Relaxed crystal structures

Zn2GaMoN4 (Pmn21), relaxed in r2SCAN:
{"group": "Pmn2_1", "cell": {"a": 6.526, "b": 5.606, "c": 5.279}, "sites": [["Zn", "4b", 0.2487, 0.3372, 0], ["Ga", "2a", 0, 0.1596, 0.4987], ["Mo", "2a", 0, 0.8322, -0.0014], ["N", "2a", 0, 0.8346, 0.3634], ["N", "2a", 0, 0.1516, 0.869], ["N", "4b", 0.2497, 0.3178, 0.3881]]}

Li2VMo3N6 (P63/mcm), relaxed in r2SCAN:
{"group": "P6_3/mcm", "cell": {"a": 4.977, "c": 10.187}, "sites": [["Li", "4d", "1/3", "2/3", 0], ["V", "2b", 0, 0, 0], ["Mo", "6g", 0.6626, 0, 0.25], ["N", "12k", 0.3231, 0, 0.1244]]}

V2Mo3N6 (P63/mcm), relaxed in r2SCAN:
{"group": "P6_3/mcm", "cell": {"a": 4.962, "c": 10.374}, "sites": [["V", "4d", "1/3", "2/3", 0], ["Mo", "6g", 0.6731, 0, 0.25], ["N", "12k", 0.3441, 0, 0.126]]}

Ca2VMoN4 (P63/mmc), relaxed in r2SCAN:
{"group": "P6_3/mmc", "cell": {"a": 3.038, "c": 22.132}, "sites": [["V", "2a", 0, 0, 0], ["Ca", "4f", "2/3", "1/3", 0.1214], ["Mo", "2c", "1/3", "2/3", 0.25], ["N", "4f", "1/3", "2/3", 0.0495], ["N", "4e", 0, 0, 0.1939]]}

Li2Mg3VMo6N12 (P-31m), relaxed in r2SCAN:
{"group": "P-31m", "cell": {"a": 5.01, "c": 10.355}, "sites": [["V", "1a", 0, 0, 0], ["Li", "2c", "1/3", "2/3", 0], ["Mg", "1b", 0, 0, 0.5], ["Mg", "2d", "1/3", "2/3", 0.5], ["Mo", "6k", 0.6649, 0, 0.2448], ["N", "6k", 0.3235, 0, 0.1222], ["N", "6k", 0.3328, 0, 0.3702]]}

MgScV2MoN5 (P63mc), relaxed in PBEsol:
{"group": "P6_3mc", "cell": {"a": 2.938, "c": 25.086}, "sites": [["Mo", "2b", "2/3", "1/3", 0], ["N", "2b", "1/3", "2/3", 0.0505], ["Mg", "2a", 0, 0, 0.1072], ["N", "2b", "2/3", "1/3", 0.158], ["V", "2b", "1/3", "2/3", 0.2045], ["N", "2a", 0, 0, 0.2491], ["V", "2b", "2/3", "1/3", 0.2932], ["N", "2b", "1/3", "2/3", 0.341], ["Sc", "2a", 0, 0, 0.391], ["N", "2b", "2/3", "1/3", 0.4495]]}

Co3MoN4 (P-43m), relaxed in PBEsol:
{"group": "P-43m", "cell": {"a": 4.308}, "sites": [["Co", "3c", 0, 0.5, 0.5], ["Mo", "1a", 0, 0, 0], ["N", "4e", 0.2567, 0.2567, 0.2567]]}

Co3MoN4 (P-43m), relaxed in r2SCAN:
{"group": "P-43m", "cell": {"a": 4.427}, "sites": [["Co", "3c", 0, 0.5, 0.5], ["Mo", "1a", 0, 0, 0], ["N", "4e", 0.2477, 0.2477, 0.2477]]}

LiCo2MoN4 (I-42m), relaxed in r2SCAN:
{"group": "I-42m", "cell": {"a": 4.573, "c": 8.528}, "sites": [["Mo", "2a", 0, 0, 0], ["Li", "2b", 0, 0, 0.5], ["Co", "4d", 0, 0.5, 0.25], ["N", "8i", 0.2318, 0.2318, 0.1319]]}

Co3MoN4 (Pmn21), relaxed in r2SCAN:
{"group": "Pmn2_1", "cell": {"a": 6.336, "b": 5.424, "c": 5.264}, "sites": [["Co", "4b", 0.2505, 0.3327, 0], ["Co", "2a", 0, 0.162, 0.497], ["Mo", "2a", 0, 0.8312, -0.003], ["N", "2a", 0, 0.8304, 0.3554], ["N", "2a", 0, 0.1582, 0.8762], ["N", "4b", 0.2549, 0.329, 0.3761]]}

Co3MoN4 (R3m), relaxed in r2SCAN:
{"group": "R3m", "cell": {"a": 2.891, "c": 30.835}, "sites": [["Mo", "3a", 0, 0, 0], ["Co", "3a", 0, 0, 0.4163], ["Co", "3a", 0, 0, 0.8219], ["Co", "3a", 0, 0, 0.5665], ["N", "3a", 0, 0, 0.7093], ["N", "3a", 0, 0, 0.1158], ["N", "3a", 0, 0, 0.8805], ["N", "3a", 0, 0, 0.6272]]}

Co3MoN4 (I-42m), relaxed in r2SCAN:
{"group": "I-42m", "cell": {"a": 4.452, "c": 8.795}, "sites": [["Mo", "2a", 0, 0, 0], ["Co", "2b", 0, 0, 0.5], ["Co", "4d", 0, 0.5, 0.25], ["N", "8i", 0.2469, 0.2469, 0.1233]]}

LiZnCo4Mo2N8 (P-42m), relaxed in r2SCAN:
{"group": "P-42m", "cell": {"a": 4.571, "c": 8.71}, "sites": [["Mo", "1a", 0, 0, 0], ["Mo", "1b", 0.5, 0.5, 0.5], ["Li", "1c", 0, 0, 0.5], ["Zn", "1d", 0.5, 0.5, 0], ["Co", "4m", 0, 0.5, 0.253], ["N", "4n", 0.2371, 0.2371, 0.1255], ["N", "4n", 0.7314, 0.7314, 0.6293]]}
